Relaxed structures from a DFT study of these cases:
- a single Mo adatom on bare MgO(100)
- a 2-atom Mo cluster on bare MgO(100)
- a 3-atom Mo cluster on bare MgO(100)
- a 4-atom Mo cluster on bare MgO(100)
- a 5-atom Mo cluster on bare MgO(100)
- a 6-atom Mo cluster on bare MgO(100)

They can include metastable forms and reference structures, such as a clean host or a free molecule. Learned potentials proposed many of the starting structures, and made any amorphous part.

A slab (Mg48Mo6O48, net moment 2 μB), relaxed in r2SCAN+rVV10 with the first 32 atoms held:
102
Lattice="11.8655 0 0 0 11.8655 0 0 0 22.7" pbc="T T F"
O 1.465 1.476 2
O 4.431 1.476 2
O 7.398 1.476 2
O 10.364 1.476 2
Mg 2.948 2.96 2.04
Mg 5.915 2.96 2.04
Mg 8.881 2.96 2.04
Mg 11.847 2.96 2.04
O 1.465 4.443 2
O 4.431 4.443 2
O 7.398 4.443 2
O 10.364 4.443 2
Mg 2.948 5.926 2.04
Mg 5.915 5.926 2.04
Mg 8.881 5.926 2.04
Mg 11.847 5.926 2.04
O 1.465 7.409 2
O 4.431 7.409 2
O 7.398 7.409 2
O 10.364 7.409 2
Mg 2.948 8.892 2.04
Mg 5.915 8.892 2.04
Mg 8.881 8.892 2.04
Mg 11.847 8.892 2.04
O 1.465 10.376 2
O 4.431 10.376 2
O 7.398 10.376 2
O 10.364 10.376 2
Mg 2.948 11.859 2.04
Mg 5.915 11.859 2.04
Mg 8.881 11.859 2.04
Mg 11.847 11.859 2.04
Mg 1.461 1.477 4.127
Mg 4.433 1.467 4.118
Mg 7.406 1.467 4.108
Mg 10.368 1.477 4.118
O 2.957 2.974 4.139
O 5.915 2.961 4.119
O 8.875 2.951 4.103
O 11.855 2.963 4.124
Mg 1.451 4.42 4.111
Mg 4.45 4.423 4.108
Mg 7.406 4.44 4.123
Mg 10.358 4.431 4.118
O 2.957 5.926 4.118
O 5.898 5.925 4.149
O 8.883 5.934 4.129
O 11.85 5.931 4.15
Mg 1.442 7.437 4.112
Mg 4.444 7.427 4.108
Mg 7.403 7.407 4.134
Mg 10.357 7.413 4.125
O 2.955 8.88 4.141
O 5.909 8.883 4.131
O 8.882 8.888 4.125
O 11.834 8.89 4.132
Mg 1.466 10.387 4.122
Mg 4.429 10.378 4.126
Mg 7.399 10.38 4.115
Mg 10.361 10.385 4.116
O 2.953 11.862 4.11
O 5.919 11.855 4.109
O 8.878 11.859 4.108
O 11.845 11.864 4.107
Mg 2.94 5.94 6.082
Mg 8.885 -0.001 6.203
Mg 11.845 0.011 6.208
O 1.461 1.468 6.217
O 4.452 1.456 6.214
O 7.409 1.463 6.223
O 10.357 1.469 6.227
Mg 5.966 2.904 6.194
Mg 8.888 2.943 6.196
O 1.48 4.418 6.249
O 7.407 4.417 6.222
O 10.335 4.409 6.166
O 7.402 7.418 6.226
O 1.432 7.46 6.186
Mg 5.944 8.926 6.227
Mg 8.85 8.935 6.216
O 1.464 10.421 6.195
O 4.446 10.384 6.225
O 7.395 10.387 6.226
O 10.347 10.401 6.2
Mg 2.949 11.863 6.21
Mg 5.919 11.854 6.203
Mg 2.957 2.865 6.271
Mg 11.815 2.926 6.28
O 4.486 4.4 6.287
Mg 5.998 5.918 6.278
Mg 8.858 5.884 6.255
Mg 11.766 5.86 6.264
O 4.451 7.413 6.341
O 10.316 7.422 6.33
Mg 2.94 8.989 6.304
Mg 11.842 9.003 6.254
Mo 1.499 7.189 8.307
Mo 4.179 4.653 8.431
Mo 1.878 4.9 8.357
Mo 3.935 6.893 8.431
Mo 10.68 7.456 8.552
Mo 11.329 5.668 9.383

A slab (Mg48Mo6O48), relaxed in r2SCAN+rVV10 with the first 32 atoms held:
102
Lattice="11.8655 0 0 0 11.8655 0 0 0 22.7" pbc="T T F"
O 1.465 1.476 2
O 4.431 1.476 2
O 7.398 1.476 2
O 10.364 1.476 2
Mg 2.948 2.96 2.04
Mg 5.915 2.96 2.04
Mg 8.881 2.96 2.04
Mg 11.847 2.96 2.04
O 1.465 4.443 2
O 4.431 4.443 2
O 7.398 4.443 2
O 10.364 4.443 2
Mg 2.948 5.926 2.04
Mg 5.915 5.926 2.04
Mg 8.881 5.926 2.04
Mg 11.847 5.926 2.04
O 1.465 7.409 2
O 4.431 7.409 2
O 7.398 7.409 2
O 10.364 7.409 2
Mg 2.948 8.892 2.04
Mg 5.915 8.892 2.04
Mg 8.881 8.892 2.04
Mg 11.847 8.892 2.04
O 1.465 10.376 2
O 4.431 10.376 2
O 7.398 10.376 2
O 10.364 10.376 2
Mg 2.948 11.859 2.04
Mg 5.915 11.859 2.04
Mg 8.881 11.859 2.04
Mg 11.847 11.859 2.04
O 11.853 0 4.105
Mg 1.465 1.476 4.11
Mg 4.421 1.476 4.109
Mg 7.403 1.476 4.134
Mg 10.362 1.476 4.125
O 2.947 2.955 4.108
O 5.917 2.963 4.126
O 8.867 2.967 4.135
O 11.853 2.951 4.103
Mg 1.467 4.439 4.114
Mg 4.423 4.44 4.12
Mg 7.389 4.436 4.119
Mg 10.377 4.427 4.112
O 2.945 5.922 4.109
O 5.926 5.921 4.141
O 11.843 5.933 4.125
Mg 1.467 7.406 4.121
Mg 4.423 7.409 4.115
Mg 7.398 7.411 4.134
Mg 10.379 7.41 4.117
O 2.945 8.896 4.107
O 5.926 8.897 4.139
O 11.845 8.886 4.119
Mg 1.471 10.382 4.109
Mg 4.425 10.377 4.119
Mg 7.391 10.383 4.121
Mg 10.372 10.391 4.113
O 2.948 11.862 4.108
O 5.917 11.856 4.125
O 8.868 11.854 4.134
O 8.881 5.927 4.155
O 8.882 8.891 4.158
Mg 5.87 0.027 6.203
Mg 11.857 0.003 6.199
O 1.466 1.475 6.225
O 4.413 1.476 6.224
O 7.389 1.477 6.237
O 10.377 1.475 6.238
Mg 5.869 2.925 6.205
Mg 11.86 2.946 6.196
Mg 2.936 2.956 6.2
O 1.477 4.428 6.222
O 4.405 4.425 6.211
O 10.398 4.403 6.157
Mg 8.941 5.831 6.22
Mg 0.041 5.874 6.246
Mg 2.936 5.924 6.206
O 1.473 7.413 6.222
O 4.396 7.409 6.192
O 7.403 7.419 6.219
Mg 0.045 8.945 6.199
Mg 2.94 8.894 6.204
Mg 5.821 8.882 6.247
Mg 8.932 8.994 6.25
O 1.477 10.388 6.22
O 4.41 10.389 6.21
O 10.399 10.406 6.163
Mg 2.938 11.86 6.2
Mg 8.912 0.026 6.27
Mg 8.911 2.925 6.273
O 7.352 4.406 6.348
Mg 5.81 5.93 6.256
O 10.454 7.417 6.319
O 7.36 10.416 6.341
Mo 7.698 7.322 8.33
Mo 10.016 7.405 8.412
Mo 7.353 4.937 8.519
Mo 7.249 9.983 8.568
Mo 9.418 5.26 9.208
Mo 9.125 9.662 9.438

A slab (Mg48Mo6O48), relaxed in r2SCAN+rVV10 with the first 32 atoms held:
102
Lattice="11.8655 0 0 0 11.8655 0 0 0 22.7" pbc="T T F"
O 1.465 1.476 2
O 4.431 1.476 2
O 7.398 1.476 2
O 10.364 1.476 2
Mg 2.948 2.96 2.04
Mg 5.915 2.96 2.04
Mg 8.881 2.96 2.04
Mg 11.847 2.96 2.04
O 1.465 4.443 2
O 4.431 4.443 2
O 7.398 4.443 2
O 10.364 4.443 2
Mg 2.948 5.926 2.04
Mg 5.915 5.926 2.04
Mg 8.881 5.926 2.04
Mg 11.847 5.926 2.04
O 1.465 7.409 2
O 4.431 7.409 2
O 7.398 7.409 2
O 10.364 7.409 2
Mg 2.948 8.892 2.04
Mg 5.915 8.892 2.04
Mg 8.881 8.892 2.04
Mg 11.847 8.892 2.04
O 1.465 10.376 2
O 4.431 10.376 2
O 7.398 10.376 2
O 10.364 10.376 2
Mg 2.948 11.859 2.04
Mg 5.915 11.859 2.04
Mg 8.881 11.859 2.04
Mg 11.847 11.859 2.04
Mg 1.459 1.471 4.121
Mg 4.431 1.476 4.14
Mg 7.404 1.471 4.121
Mg 10.364 1.472 4.109
O 8.884 2.96 4.107
O 11.845 2.96 4.107
Mg 1.459 4.448 4.121
Mg 4.431 4.443 4.14
Mg 7.404 4.448 4.121
Mg 10.364 4.448 4.11
O 2.954 5.921 4.132
O 5.909 5.921 4.132
O 8.885 5.933 4.109
O 11.844 5.933 4.109
Mg 1.458 7.414 4.114
Mg 4.431 7.412 4.123
Mg 7.404 7.414 4.115
Mg 10.364 7.412 4.114
O 2.944 8.892 4.113
O 5.918 8.892 4.113
O 8.884 8.892 4.114
O 11.844 8.892 4.114
Mg 1.458 10.37 4.114
Mg 4.431 10.373 4.122
Mg 7.404 10.371 4.114
Mg 10.364 10.373 4.114
O 2.953 11.864 4.131
O 5.909 11.864 4.131
O 8.885 11.852 4.109
O 11.844 11.852 4.109
O 2.967 2.96 4.178
O 5.896 2.96 4.179
O 1.421 1.452 6.196
O 7.442 1.452 6.194
O 10.364 1.476 6.228
Mg 8.913 2.96 6.187
Mg 11.817 2.959 6.189
O 10.364 4.443 6.228
O 1.422 4.467 6.196
O 7.442 4.467 6.195
Mg 8.894 5.93 6.198
Mg 11.834 5.93 6.198
Mg 2.897 5.989 6.217
Mg 5.965 5.988 6.219
O 1.452 7.424 6.229
O 4.431 7.427 6.226
O 7.41 7.424 6.229
O 10.364 7.41 6.234
Mg 2.95 8.892 6.202
Mg 5.912 8.893 6.202
Mg 8.886 8.892 6.201
Mg 11.842 8.892 6.201
O 1.452 10.361 6.229
O 4.431 10.358 6.226
O 7.41 10.361 6.229
O 10.364 10.374 6.234
Mg 2.896 11.795 6.216
Mg 5.966 11.796 6.218
Mg 8.895 11.855 6.198
Mg 11.834 11.854 6.197
Mg 2.776 2.959 6.3
Mg 6.088 2.961 6.3
O 4.429 1.36 6.362
O 4.43 4.56 6.367
Mo 4.438 1.863 8.411
Mo 4.436 4.05 8.416
Mo 2.776 2.95 10.223
Mo 6.146 2.953 10.17
Mo 4.474 1.566 10.93
Mo 4.47 4.329 10.94

A slab (Mg48Mo6O48), relaxed in PBEsol with the first 32 atoms held:
102
Lattice="11.8655 0 0 0 11.8655 0 0 0 22.7" pbc="T T F"
O 1.465 1.476 2
O 4.431 1.476 2
O 7.398 1.476 2
O 10.364 1.476 2
Mg 2.948 2.96 2.04
Mg 5.915 2.96 2.04
Mg 8.881 2.96 2.04
Mg 11.847 2.96 2.04
O 1.465 4.443 2
O 4.431 4.443 2
O 7.398 4.443 2
O 10.364 4.443 2
Mg 2.948 5.926 2.04
Mg 5.915 5.926 2.04
Mg 8.881 5.926 2.04
Mg 11.847 5.926 2.04
O 1.465 7.409 2
O 4.431 7.409 2
O 7.398 7.409 2
O 10.364 7.409 2
Mg 2.948 8.892 2.04
Mg 5.915 8.892 2.04
Mg 8.881 8.892 2.04
Mg 11.847 8.892 2.04
O 1.465 10.376 2
O 4.431 10.376 2
O 7.398 10.376 2
O 10.364 10.376 2
Mg 2.948 11.859 2.04
Mg 5.915 11.859 2.04
Mg 8.881 11.859 2.04
Mg 11.847 11.859 2.04
O 11.845 -0.001 4.119
Mg 1.465 1.476 4.14
Mg 4.432 1.47 4.134
Mg 7.402 1.469 4.121
Mg 10.364 1.474 4.126
O 5.916 2.96 4.132
O 8.874 2.951 4.114
O 11.854 2.963 4.134
Mg 1.452 4.418 4.122
Mg 4.452 4.421 4.123
Mg 7.404 4.442 4.143
Mg 10.352 4.432 4.129
O 2.957 5.926 4.136
O 8.887 5.938 4.149
Mg 1.442 7.436 4.126
Mg 4.446 7.428 4.116
Mg 10.358 7.414 4.134
O 5.911 8.884 4.146
O 8.885 8.886 4.144
O 11.832 8.889 4.149
Mg 1.467 10.385 4.139
Mg 4.428 10.379 4.142
Mg 7.4 10.382 4.127
Mg 10.363 10.383 4.133
O 2.952 11.863 4.122
O 5.919 11.855 4.122
O 8.877 11.858 4.119
O 2.953 2.975 4.154
O 5.898 5.931 4.164
O 11.847 5.927 4.165
Mg 7.404 7.406 4.153
O 2.958 8.877 4.157
Mg 2.945 5.937 6.109
Mg 2.95 -0.001 6.235
Mg 8.882 0.002 6.223
Mg 11.844 0.01 6.229
O 4.45 1.452 6.241
O 7.408 1.464 6.25
Mg 5.961 2.907 6.234
Mg 8.881 2.941 6.219
O 10.333 4.4 6.195
O 1.429 7.442 6.198
Mg 5.95 8.935 6.244
Mg 8.849 8.94 6.25
O 1.467 10.427 6.221
O 10.346 10.406 6.233
Mg 5.918 11.858 6.226
O 1.455 1.47 6.25
O 10.355 1.468 6.252
Mg 2.962 2.869 6.317
Mg 11.806 2.915 6.27
O 1.461 4.397 6.31
O 4.488 4.402 6.297
O 7.409 4.418 6.254
Mg 5.995 5.918 6.318
Mg 8.856 5.882 6.304
Mg 11.765 5.853 6.287
O 7.405 7.421 6.261
Mg 11.85 9.009 6.304
O 4.448 10.387 6.255
O 7.396 10.392 6.256
O 4.474 7.434 6.42
O 10.318 7.429 6.391
Mg 2.938 8.99 6.352
Mo 1.452 7.172 8.315
Mo 1.88 4.937 8.387
Mo 3.872 6.877 8.446
Mo 4.163 4.697 8.454
Mo 10.666 7.454 8.543
Mo 11.3 5.675 9.31

A slab (Mg48Mo6O48), relaxed in rev-vdW-DF2 with the first 32 atoms held:
102
Lattice="11.8655 0 0 0 11.8655 0 0 0 22.7" pbc="T T F"
O 1.465 1.476 2
O 4.431 1.476 2
O 7.398 1.476 2
O 10.364 1.476 2
Mg 2.948 2.96 2.04
Mg 5.915 2.96 2.04
Mg 8.881 2.96 2.04
Mg 11.847 2.96 2.04
O 1.465 4.443 2
O 4.431 4.443 2
O 7.398 4.443 2
O 10.364 4.443 2
Mg 2.948 5.926 2.04
Mg 5.915 5.926 2.04
Mg 8.881 5.926 2.04
Mg 11.847 5.926 2.04
O 1.465 7.409 2
O 4.431 7.409 2
O 7.398 7.409 2
O 10.364 7.409 2
Mg 2.948 8.892 2.04
Mg 5.915 8.892 2.04
Mg 8.881 8.892 2.04
Mg 11.847 8.892 2.04
O 1.465 10.376 2
O 4.431 10.376 2
O 7.398 10.376 2
O 10.364 10.376 2
Mg 2.948 11.859 2.04
Mg 5.915 11.859 2.04
Mg 8.881 11.859 2.04
Mg 11.847 11.859 2.04
Mg 7.402 1.47 4.137
Mg 10.364 1.473 4.141
O 5.916 2.96 4.147
O 8.876 2.952 4.131
Mg 1.453 4.421 4.139
Mg 4.45 4.423 4.14
Mg 10.354 4.434 4.148
Mg 1.445 7.434 4.147
Mg 4.444 7.427 4.131
Mg 10.359 7.414 4.147
Mg 7.399 10.382 4.143
Mg 10.363 10.383 4.149
O 2.952 11.862 4.139
O 5.918 11.855 4.138
O 8.877 11.858 4.136
O 11.845 11.864 4.136
Mg 1.466 1.475 4.156
Mg 4.432 1.47 4.15
O 2.951 2.975 4.169
O 11.854 2.963 4.151
Mg 7.404 4.442 4.158
O 2.955 5.926 4.16
O 5.898 5.93 4.178
O 8.887 5.938 4.163
O 11.849 5.929 4.183
Mg 7.403 7.406 4.168
O 2.957 8.876 4.172
O 5.91 8.884 4.161
O 8.884 8.887 4.159
O 11.834 8.887 4.165
Mg 1.467 10.383 4.156
Mg 4.427 10.379 4.158
O 10.338 4.406 6.225
Mg 2.95 5.935 6.152
O 1.43 7.439 6.243
Mg 8.882 0.001 6.261
Mg 11.845 0.007 6.267
O 1.457 1.471 6.279
O 4.449 1.456 6.269
O 7.407 1.465 6.279
O 10.356 1.469 6.281
Mg 2.963 2.875 6.348
Mg 5.958 2.911 6.264
Mg 8.881 2.943 6.256
Mg 11.808 2.917 6.297
O 4.484 4.405 6.327
O 7.408 4.42 6.281
Mg 5.99 5.919 6.345
Mg 8.857 5.886 6.333
Mg 11.769 5.862 6.324
O 7.405 7.42 6.288
Mg 5.947 8.932 6.277
Mg 8.848 8.938 6.278
Mg 11.845 9 6.333
O 1.466 10.418 6.252
O 4.446 10.386 6.283
O 7.395 10.391 6.284
O 10.346 10.403 6.26
Mg 2.95 11.864 6.272
Mg 5.917 11.858 6.264
O 1.46 4.401 6.351
O 4.47 7.43 6.442
O 10.321 7.43 6.423
Mg 2.94 8.983 6.383
Mo 1.449 7.176 8.392
Mo 4.179 4.693 8.539
Mo 1.881 4.935 8.467
Mo 3.887 6.882 8.524
Mo 10.641 7.473 8.621
Mo 11.271 5.691 9.407

A slab (Mg48Mo6O48), relaxed in PBEsol with the first 32 atoms held:
102
Lattice="11.8655 0 0 0 11.8655 0 0 0 22.7" pbc="T T F"
O 1.465 1.476 2
O 4.431 1.476 2
O 7.398 1.476 2
O 10.364 1.476 2
Mg 2.948 2.96 2.04
Mg 5.915 2.96 2.04
Mg 8.881 2.96 2.04
Mg 11.847 2.96 2.04
O 1.465 4.443 2
O 4.431 4.443 2
O 7.398 4.443 2
O 10.364 4.443 2
Mg 2.948 5.926 2.04
Mg 5.915 5.926 2.04
Mg 8.881 5.926 2.04
Mg 11.847 5.926 2.04
O 1.465 7.409 2
O 4.431 7.409 2
O 7.398 7.409 2
O 10.364 7.409 2
Mg 2.948 8.892 2.04
Mg 5.915 8.892 2.04
Mg 8.881 8.892 2.04
Mg 11.847 8.892 2.04
O 1.465 10.376 2
O 4.431 10.376 2
O 7.398 10.376 2
O 10.364 10.376 2
Mg 2.948 11.859 2.04
Mg 5.915 11.859 2.04
Mg 8.881 11.859 2.04
Mg 11.847 11.859 2.04
O 2.954 0 4.147
O 5.908 0 4.147
Mg 1.46 1.472 4.137
Mg 7.403 1.471 4.136
Mg 10.364 1.471 4.122
O 8.884 2.96 4.118
O 11.845 2.96 4.119
Mg 1.46 4.448 4.137
Mg 7.403 4.448 4.137
Mg 10.364 4.448 4.122
O 2.954 5.92 4.147
O 5.908 5.92 4.147
O 8.885 5.933 4.121
O 11.844 5.933 4.121
Mg 1.459 7.414 4.128
Mg 4.431 7.41 4.138
Mg 7.403 7.413 4.129
Mg 10.364 7.412 4.126
O 2.944 8.892 4.125
O 5.919 8.892 4.125
O 8.884 8.892 4.126
O 11.844 8.892 4.126
Mg 1.459 10.371 4.128
Mg 4.432 10.374 4.138
Mg 7.403 10.371 4.128
Mg 10.364 10.373 4.126
O 8.885 11.851 4.121
O 11.844 11.852 4.121
Mg 4.431 1.477 4.151
O 2.968 2.96 4.197
O 5.895 2.959 4.197
Mg 4.431 4.443 4.152
O 1.418 1.45 6.225
O 7.446 1.45 6.223
Mg 8.915 2.959 6.21
Mg 11.814 2.96 6.211
O 1.417 4.469 6.225
O 7.446 4.469 6.223
Mg 8.896 5.931 6.22
Mg 11.832 5.931 6.22
Mg 2.894 5.991 6.249
Mg 2.95 8.892 6.224
Mg 5.912 8.892 6.225
Mg 8.886 8.892 6.224
Mg 11.842 8.892 6.223
Mg 2.895 11.794 6.248
Mg 8.896 11.853 6.22
Mg 11.832 11.853 6.22
O 10.364 1.475 6.255
Mg 2.768 2.96 6.342
Mg 6.094 2.959 6.338
O 10.364 4.444 6.255
Mg 5.968 5.99 6.251
O 1.45 7.426 6.258
O 4.431 7.428 6.253
O 7.412 7.425 6.258
O 10.364 7.411 6.262
O 1.45 10.359 6.258
O 4.431 10.356 6.253
O 7.412 10.359 6.258
O 10.364 10.374 6.262
Mg 5.968 11.795 6.252
O 4.431 1.352 6.406
O 4.43 4.567 6.403
Mo 4.436 1.866 8.424
Mo 4.436 4.056 8.422
Mo 2.777 2.964 10.229
Mo 6.138 2.963 10.188
Mo 4.467 1.588 10.944
Mo 4.468 4.341 10.941

A slab (Mg48Mo6O48), relaxed in rev-vdW-DF2 with the first 32 atoms held:
102
Lattice="11.8655 0 0 0 11.8655 0 0 0 22.7" pbc="T T F"
O 1.465 1.476 2
O 4.431 1.476 2
O 7.398 1.476 2
O 10.364 1.476 2
Mg 2.948 2.96 2.04
Mg 5.915 2.96 2.04
Mg 8.881 2.96 2.04
Mg 11.847 2.96 2.04
O 1.465 4.443 2
O 4.431 4.443 2
O 7.398 4.443 2
O 10.364 4.443 2
Mg 2.948 5.926 2.04
Mg 5.915 5.926 2.04
Mg 8.881 5.926 2.04
Mg 11.847 5.926 2.04
O 1.465 7.409 2
O 4.431 7.409 2
O 7.398 7.409 2
O 10.364 7.409 2
Mg 2.948 8.892 2.04
Mg 5.915 8.892 2.04
Mg 8.881 8.892 2.04
Mg 11.847 8.892 2.04
O 1.465 10.376 2
O 4.431 10.376 2
O 7.398 10.376 2
O 10.364 10.376 2
Mg 2.948 11.859 2.04
Mg 5.915 11.859 2.04
Mg 8.881 11.859 2.04
Mg 11.847 11.859 2.04
Mg 10.364 1.472 4.138
O 8.883 2.96 4.136
O 11.845 2.96 4.136
Mg 10.364 4.447 4.139
O 8.884 5.933 4.139
O 11.844 5.933 4.138
Mg 1.459 7.413 4.144
Mg 7.404 7.413 4.145
Mg 10.364 7.412 4.143
O 2.944 8.892 4.143
O 5.918 8.892 4.143
O 8.884 8.892 4.143
O 11.845 8.892 4.143
Mg 1.459 10.371 4.144
Mg 7.404 10.371 4.145
Mg 10.364 10.373 4.143
O 8.884 11.852 4.139
O 11.844 11.852 4.138
O 2.955 0 4.163
O 5.908 -0.001 4.163
Mg 1.46 1.472 4.154
Mg 4.431 1.477 4.164
Mg 7.403 1.472 4.154
O 2.968 2.96 4.21
O 5.894 2.96 4.209
Mg 1.46 4.447 4.154
Mg 4.431 4.442 4.165
Mg 7.403 4.447 4.154
O 2.955 5.92 4.163
O 5.908 5.92 4.163
Mg 4.431 7.411 4.154
Mg 4.431 10.373 4.154
Mg 8.91 2.96 6.248
Mg 11.819 2.96 6.249
O 1.424 1.452 6.253
O 7.439 1.453 6.253
O 10.364 1.476 6.286
O 10.364 4.444 6.286
O 1.425 4.467 6.253
O 7.438 4.467 6.252
Mg 8.895 5.931 6.258
Mg 11.834 5.931 6.258
Mg 2.897 5.986 6.28
Mg 5.965 5.986 6.281
O 1.452 7.424 6.288
O 4.431 7.424 6.282
O 7.411 7.424 6.288
O 10.364 7.41 6.292
Mg 2.949 8.892 6.262
Mg 5.913 8.892 6.263
Mg 8.886 8.892 6.261
Mg 11.842 8.892 6.261
O 1.452 10.361 6.287
O 4.431 10.36 6.282
O 7.411 10.361 6.288
O 10.364 10.374 6.292
Mg 2.897 11.799 6.279
Mg 5.965 11.799 6.281
Mg 8.895 11.854 6.258
Mg 11.834 11.854 6.258
O 4.432 1.369 6.434
Mg 2.787 2.96 6.366
Mg 6.075 2.96 6.366
O 4.432 4.55 6.438
Mo 4.431 1.859 8.49
Mo 4.432 4.055 8.494
Mo 2.75 2.951 10.305
Mo 6.137 2.953 10.279
Mo 4.45 1.562 11.025
Mo 4.447 4.337 11.035
